Relaxed surfaces of Ga4Co3 (Amm2)

Miller indices refer to the conventional cell with roughly a = 2.8 Å, b = 2.8 Å, c = 44.5 Å. A slab's termination, or an adsorbate's site, needn't be the most stable one. Unless it was free, the lattice is the bulk crystal's, which may come from another functional.

A (001) slab (12 Co and 16 Ga atoms), relaxed in r2SCAN with the first 14 atoms held:
28
Lattice="2.8668 0 0 0 5.5557 0 0 0 33.7931" pbc="T T F"
Ga 0 0.022 5.662
Ga 0 2.8 5.662
Ga 0 1.411 8.054
Ga 0 4.188 8.054
Co 1.433 0.021 9.539
Co 1.433 2.799 9.539
Ga 0 1.412 10.99
Ga 0 4.19 10.99
Co 1.433 0.025 12.449
Co 1.433 2.803 12.449
Ga 0 1.414 13.9
Ga 0 4.192 13.9
Co 1.433 0.026 15.352
Co 1.433 2.804 15.352
Ga 0 1.415 16.806
Ga 0 4.193 16.806
Co 1.433 0.026 18.259
Co 1.433 2.804 18.259
Ga 0 1.415 19.712
Ga 0 4.193 19.712
Co 1.433 0.027 21.165
Co 1.433 2.804 21.165
Ga 0 1.416 22.621
Ga 0 4.193 22.621
Co 1.433 0.027 24.117
Co 1.433 2.804 24.117
Ga 0 1.416 25.53
Ga 0 4.193 25.53

A (001) slab with C added as an adsorbate (1 C, 36 Co and 48 Ga atoms, net moment 0.1 μB), relaxed in r2SCAN with the first 42 atoms held:
85
Lattice="2.8668 5.5557 0 -5.7336 5.5557 0 0 0 33.7931" pbc="T T F"
Ga 0 1.416 5.764
Ga -2.867 4.194 5.764
Ga 0 4.194 5.764
Ga -2.867 6.972 5.764
Ga 0 6.972 5.764
Ga -2.867 9.75 5.764
Co -1.433 2.805 7.177
Co 1.433 2.805 7.177
Co -4.3 5.583 7.177
Co -1.433 5.583 7.177
Co 1.433 5.583 7.177
Co -1.433 8.361 7.177
Ga 0 1.416 8.673
Ga -2.867 4.194 8.673
Ga 0 4.194 8.673
Ga -2.867 6.972 8.673
Ga 0 6.972 8.673
Ga -2.867 9.75 8.673
Co -1.433 2.805 10.129
Co 1.433 2.805 10.129
Co -4.3 5.583 10.129
Co -1.433 5.583 10.129
Co 1.433 5.583 10.129
Co -1.433 8.361 10.129
Ga 0 1.416 11.58
Ga -2.867 4.194 11.58
Ga 0 4.194 11.58
Ga -2.867 6.972 11.58
Ga 0 6.972 11.58
Ga -2.867 9.749 11.58
Co -1.433 2.804 13.033
Co 1.433 2.804 13.033
Co -4.3 5.582 13.033
Co -1.433 5.582 13.033
Co 1.433 5.582 13.033
Co -1.433 8.36 13.033
Ga 0 1.415 14.487
Ga -2.867 4.193 14.487
Ga 0 4.193 14.487
Ga -2.867 6.971 14.487
Ga 0 6.971 14.487
Ga -2.867 9.749 14.487
Co -1.433 2.805 15.939
Co 1.433 2.804 15.94
Co -4.3 5.582 15.939
Co -1.434 5.581 15.94
Co 1.433 5.582 15.938
Co -1.433 8.36 15.941
Ga 0 1.414 17.393
Ga -2.866 4.192 17.396
Ga 0.001 4.194 17.394
Ga -2.866 6.971 17.394
Ga 0 6.972 17.393
Ga -2.868 9.748 17.395
Co -1.425 2.803 18.841
Co 1.43 2.801 18.848
Co -4.301 5.584 18.842
Co -1.43 5.583 18.849
Co 1.432 5.583 18.847
Co -1.436 8.359 18.839
Ga -0.001 1.41 20.312
Ga -2.856 4.194 20.291
Ga 0.006 4.198 20.309
Ga -2.873 6.967 20.303
Ga 0.01 6.966 20.302
Ga -2.883 9.754 20.297
Co -1.411 2.815 21.734
Co -4.291 5.576 21.734
Co -1.442 8.359 21.676
Co 1.43 2.806 21.784
Co -1.431 5.58 21.787
Co 1.418 5.573 21.796
Ga -0.02 1.365 23.228
Ga -2.901 4.158 23.204
Ga -0.005 7.025 23.198
Ga -2.824 9.739 23.205
Ga -0.014 4.212 23.31
Ga -2.856 6.967 23.27
C 0.028 4.225 25.341
Ga 0.593 2.307 25.53
Ga -0.285 7.95 25.627
Ga -1.873 4.606 25.781
Ga 1.256 5.772 25.813
Ga -2.542 9.49 25.781
Ga -2.784 6.912 25.916

A (001) slab with O added as an adsorbate (36 Co, 48 Ga and 1 O atoms, net moment 0.3 μB), relaxed in r2SCAN with the first 42 atoms held:
85
Lattice="2.8668 5.5557 0 -5.7336 5.5557 0 0 0 33.7931" pbc="T T F"
Ga 0 1.416 5.764
Ga -2.867 4.194 5.764
Ga 0 4.194 5.764
Ga -2.867 6.972 5.764
Ga 0 6.972 5.764
Ga -2.867 9.75 5.764
Co -1.433 2.805 7.177
Co 1.433 2.805 7.177
Co -4.3 5.583 7.177
Co -1.433 5.583 7.177
Co 1.433 5.583 7.177
Co -1.433 8.361 7.177
Ga 0 1.416 8.673
Ga -2.867 4.194 8.673
Ga 0 4.194 8.673
Ga -2.867 6.972 8.673
Ga 0 6.972 8.673
Ga -2.867 9.75 8.673
Co -1.433 2.805 10.129
Co 1.433 2.805 10.129
Co -4.3 5.583 10.129
Co -1.433 5.583 10.129
Co 1.433 5.583 10.129
Co -1.433 8.361 10.129
Ga 0 1.416 11.58
Ga -2.867 4.194 11.58
Ga 0 4.194 11.58
Ga -2.867 6.972 11.58
Ga 0 6.972 11.58
Ga -2.867 9.749 11.58
Co -1.433 2.804 13.033
Co 1.433 2.804 13.033
Co -4.3 5.582 13.033
Co -1.433 5.582 13.033
Co 1.433 5.582 13.033
Co -1.433 8.36 13.033
Ga 0 1.415 14.487
Ga -2.867 4.193 14.487
Ga 0 4.193 14.487
Ga -2.867 6.971 14.487
Ga 0 6.971 14.487
Ga -2.867 9.749 14.487
Co -1.434 2.804 15.94
Co 1.433 2.804 15.939
Co -4.3 5.581 15.943
Co -1.433 5.582 15.939
Co 1.434 5.582 15.938
Co -1.432 8.359 15.939
Ga 0 1.415 17.394
Ga -2.865 4.192 17.396
Ga 0 4.194 17.393
Ga -2.866 6.971 17.393
Ga 0.001 6.971 17.394
Ga -2.868 9.747 17.393
Co -1.43 2.806 18.847
Co 1.431 2.807 18.842
Co -4.301 5.577 18.834
Co -1.43 5.581 18.844
Co 1.431 5.584 18.845
Co -1.432 8.356 18.848
Ga 0.002 1.423 20.299
Ga -2.864 4.177 20.306
Ga 0.006 4.2 20.315
Ga -2.868 6.972 20.292
Ga 0.002 6.975 20.312
Ga -2.875 9.74 20.298
Co -4.306 5.57 21.674
Co -1.413 2.807 21.767
Co 1.44 2.8 21.774
Co -1.45 5.588 21.753
Co 1.446 5.609 21.764
Co -1.452 8.333 21.791
Ga -2.87 4.174 23.23
Ga 0.012 4.197 23.223
Ga -2.921 6.897 23.242
Ga -2.811 9.808 23.197
Ga 0.029 1.412 23.281
Ga 0.01 6.972 23.25
Ga -0.321 5.203 25.547
Ga -4.178 7.178 25.639
Ga -0.419 8.156 25.643
Ga -3.195 9.479 25.612
Ga -2.894 5.086 25.773
Ga -0.952 1.555 25.962
O 1.42 5.287 26.371

A (001) slab (36 Co and 48 Ga atoms, net moment 0.2 μB), relaxed in r2SCAN with the first 42 atoms held:
84
Lattice="2.8668 5.5557 0 -5.7336 5.5557 0 0 0 33.7931" pbc="T T F"
Ga 0 1.416 5.764
Ga -2.867 4.194 5.764
Ga 0 4.194 5.764
Ga -2.867 6.972 5.764
Ga 0 6.972 5.764
Ga -2.867 9.75 5.764
Co -1.433 2.805 7.177
Co 1.433 2.805 7.177
Co -4.3 5.583 7.177
Co -1.433 5.583 7.177
Co 1.433 5.583 7.177
Co -1.433 8.361 7.177
Ga 0 1.416 8.673
Ga -2.867 4.194 8.673
Ga 0 4.194 8.673
Ga -2.867 6.972 8.673
Ga 0 6.972 8.673
Ga -2.867 9.75 8.673
Co -1.433 2.805 10.129
Co 1.433 2.805 10.129
Co -4.3 5.583 10.129
Co -1.433 5.583 10.129
Co 1.433 5.583 10.129
Co -1.433 8.361 10.129
Ga 0 1.416 11.58
Ga -2.867 4.194 11.58
Ga 0 4.194 11.58
Ga -2.867 6.972 11.58
Ga 0 6.972 11.58
Ga -2.867 9.749 11.58
Co -1.433 2.804 13.033
Co 1.433 2.804 13.033
Co -4.3 5.582 13.033
Co -1.433 5.582 13.033
Co 1.433 5.582 13.033
Co -1.433 8.36 13.033
Ga 0 1.415 14.487
Ga -2.867 4.193 14.487
Ga 0 4.193 14.487
Ga -2.867 6.971 14.487
Ga 0 6.971 14.487
Ga -2.867 9.749 14.487
Co -1.434 2.805 15.941
Co 1.433 2.804 15.938
Co -4.3 5.582 15.942
Co -1.434 5.583 15.938
Co 1.433 5.582 15.94
Co -1.433 8.36 15.938
Ga -0.002 1.415 17.395
Ga -2.867 4.192 17.395
Ga -0.003 4.193 17.393
Ga -2.867 6.971 17.393
Ga -0.001 6.972 17.393
Ga -2.867 9.75 17.393
Co 1.433 2.806 18.837
Co -4.295 5.578 18.841
Co -1.435 5.584 18.847
Co 1.427 5.584 18.839
Co -1.438 2.809 18.852
Co -1.434 8.357 18.85
Ga 0.003 1.423 20.286
Ga -2.864 4.187 20.32
Ga -0.007 4.202 20.306
Ga -2.866 6.965 20.303
Ga -0.008 6.981 20.31
Ga -2.871 9.743 20.291
Co 1.426 2.803 21.737
Co -4.309 5.57 21.711
Co 1.441 5.609 21.706
Co -1.422 2.808 21.772
Co -1.43 5.595 21.798
Co -1.463 8.339 21.799
Ga 0.005 1.404 23.244
Ga 0.025 4.188 23.222
Ga -2.837 9.787 23.196
Ga -2.876 4.172 23.254
Ga -2.932 6.929 23.257
Ga 0.032 6.998 23.259
Ga 1.704 4.082 25.406
Ga -0.482 5.499 25.488
Ga -4.226 7.209 25.652
Ga -0.881 1.047 25.848
Ga -2.938 5.114 25.766
Ga -0.022 8.167 25.797

A (001) slab with O added as an adsorbate (36 Co, 48 Ga and 1 O atoms), relaxed in r2SCAN with the first 42 atoms held:
85
Lattice="2.8668 5.5557 0 -5.7336 5.5557 0 0 0 33.7931" pbc="T T F"
Ga 0 1.416 5.764
Ga -2.867 4.194 5.764
Ga 0 4.194 5.764
Ga -2.867 6.972 5.764
Ga 0 6.972 5.764
Ga -2.867 9.75 5.764
Co -1.433 2.805 7.177
Co 1.433 2.805 7.177
Co -4.3 5.583 7.177
Co -1.433 5.583 7.177
Co 1.433 5.583 7.177
Co -1.433 8.361 7.177
Ga 0 1.416 8.673
Ga -2.867 4.194 8.673
Ga 0 4.194 8.673
Ga -2.867 6.972 8.673
Ga 0 6.972 8.673
Ga -2.867 9.75 8.673
Co -1.433 2.805 10.129
Co 1.433 2.805 10.129
Co -4.3 5.583 10.129
Co -1.433 5.583 10.129
Co 1.433 5.583 10.129
Co -1.433 8.361 10.129
Ga 0 1.416 11.58
Ga -2.867 4.194 11.58
Ga 0 4.194 11.58
Ga -2.867 6.972 11.58
Ga 0 6.972 11.58
Ga -2.867 9.749 11.58
Co -1.433 2.804 13.033
Co 1.433 2.804 13.033
Co -4.3 5.582 13.033
Co -1.433 5.582 13.033
Co 1.433 5.582 13.033
Co -1.433 8.36 13.033
Ga 0 1.415 14.487
Ga -2.867 4.193 14.487
Ga 0 4.193 14.487
Ga -2.867 6.971 14.487
Ga 0 6.971 14.487
Ga -2.867 9.749 14.487
Co -1.433 2.805 15.942
Co 1.434 2.804 15.939
Co -4.299 5.582 15.941
Co -1.434 5.583 15.94
Co 1.434 5.582 15.938
Co -1.433 8.361 15.939
Ga 0.003 1.416 17.392
Ga -2.868 4.194 17.395
Ga 0.002 4.196 17.393
Ga -2.868 6.972 17.394
Ga 0 6.972 17.392
Ga -2.865 9.749 17.392
Co -1.428 2.804 18.835
Co 1.436 2.806 18.848
Co -1.436 5.587 18.845
Co 1.44 5.582 18.844
Co -1.437 8.36 18.847
Co -4.301 5.584 18.855
Ga 0.008 1.41 20.309
Ga -2.867 4.198 20.295
Ga 0.005 4.202 20.296
Ga -2.874 6.976 20.314
Ga 0.004 6.968 20.291
Ga -2.869 9.751 20.309
Co -1.423 2.806 21.695
Co -1.433 5.58 21.749
Co 1.419 2.829 21.779
Co -4.301 5.57 21.791
Co 1.423 5.583 21.79
Co -1.416 8.361 21.759
Ga -0.009 1.422 23.229
Ga -2.811 4.179 23.235
Ga -2.874 6.963 23.197
Ga 0.011 6.993 23.206
Ga -2.836 9.743 23.217
Ga -0.055 4.202 23.282
Ga -0.741 8.538 25.505
Ga -0.175 2.358 25.591
Ga 0.635 6.093 25.626
Ga -2.731 6.864 25.693
Ga -3.401 9.697 25.708
Ga -1.584 4.525 25.785
O -4.147 8.036 26.359

A (001) slab (36 Co and 48 Ga atoms, net moment 0.3 μB), relaxed in r2SCAN with the first 42 atoms held:
84
Lattice="2.8668 5.5557 0 -5.7336 5.5557 0 0 0 33.7931" pbc="T T F"
Ga 0 1.416 5.764
Ga -2.867 4.194 5.764
Ga 0 4.194 5.764
Ga -2.867 6.972 5.764
Ga 0 6.972 5.764
Ga -2.867 9.75 5.764
Co -1.433 2.805 7.177
Co 1.433 2.805 7.177
Co -4.3 5.583 7.177
Co -1.433 5.583 7.177
Co 1.433 5.583 7.177
Co -1.433 8.361 7.177
Ga 0 1.416 8.673
Ga -2.867 4.194 8.673
Ga 0 4.194 8.673
Ga -2.867 6.972 8.673
Ga 0 6.972 8.673
Ga -2.867 9.75 8.673
Co -1.433 2.805 10.129
Co 1.433 2.805 10.129
Co -4.3 5.583 10.129
Co -1.433 5.583 10.129
Co 1.433 5.583 10.129
Co -1.433 8.361 10.129
Ga 0 1.416 11.58
Ga -2.867 4.194 11.58
Ga 0 4.194 11.58
Ga -2.867 6.972 11.58
Ga 0 6.972 11.58
Ga -2.867 9.749 11.58
Co -1.433 2.804 13.033
Co 1.433 2.804 13.033
Co -4.3 5.582 13.033
Co -1.433 5.582 13.033
Co 1.433 5.582 13.033
Co -1.433 8.36 13.033
Ga 0 1.415 14.487
Ga -2.867 4.193 14.487
Ga 0 4.193 14.487
Ga -2.867 6.971 14.487
Ga 0 6.971 14.487
Ga -2.867 9.749 14.487
Co -1.433 2.804 15.944
Co 1.433 2.805 15.94
Co -4.3 5.582 15.941
Co -1.434 5.582 15.938
Co 1.434 5.582 15.935
Co -1.434 8.36 15.941
Ga 0 1.416 17.394
Ga -2.867 4.193 17.396
Ga -0.001 4.193 17.392
Ga -2.87 6.972 17.396
Ga 0.002 6.972 17.392
Ga -2.867 9.747 17.393
Co -1.427 2.8 18.849
Co -1.428 5.583 18.843
Co 1.434 5.578 18.849
Co -1.435 8.358 18.841
Co 1.428 2.809 18.85
Co -4.309 5.585 18.852
Ga -0.006 1.401 20.318
Ga -2.863 4.207 20.282
Ga 0.004 4.203 20.315
Ga -2.874 6.97 20.298
Ga 0.01 6.951 20.299
Ga -2.878 9.762 20.309
Co -1.446 2.802 21.699
Co -1.427 8.364 21.688
Co 1.431 2.819 21.761
Co -4.293 5.579 21.777
Co -1.432 5.591 21.787
Co 1.416 5.55 21.896
Ga 0.025 1.426 23.211
Ga -2.846 4.197 23.203
Ga -2.889 6.979 23.221
Ga 0.005 7.049 23.212
Ga -2.785 9.718 23.248
Ga -0.08 4.115 23.301
Ga 1.466 5.52 25.283
Ga -1.343 6.549 25.382
Ga -3.318 8.392 25.565
Ga -0.865 9.055 25.571
Ga 0.015 2.148 25.703
Ga -1.351 4.171 25.835
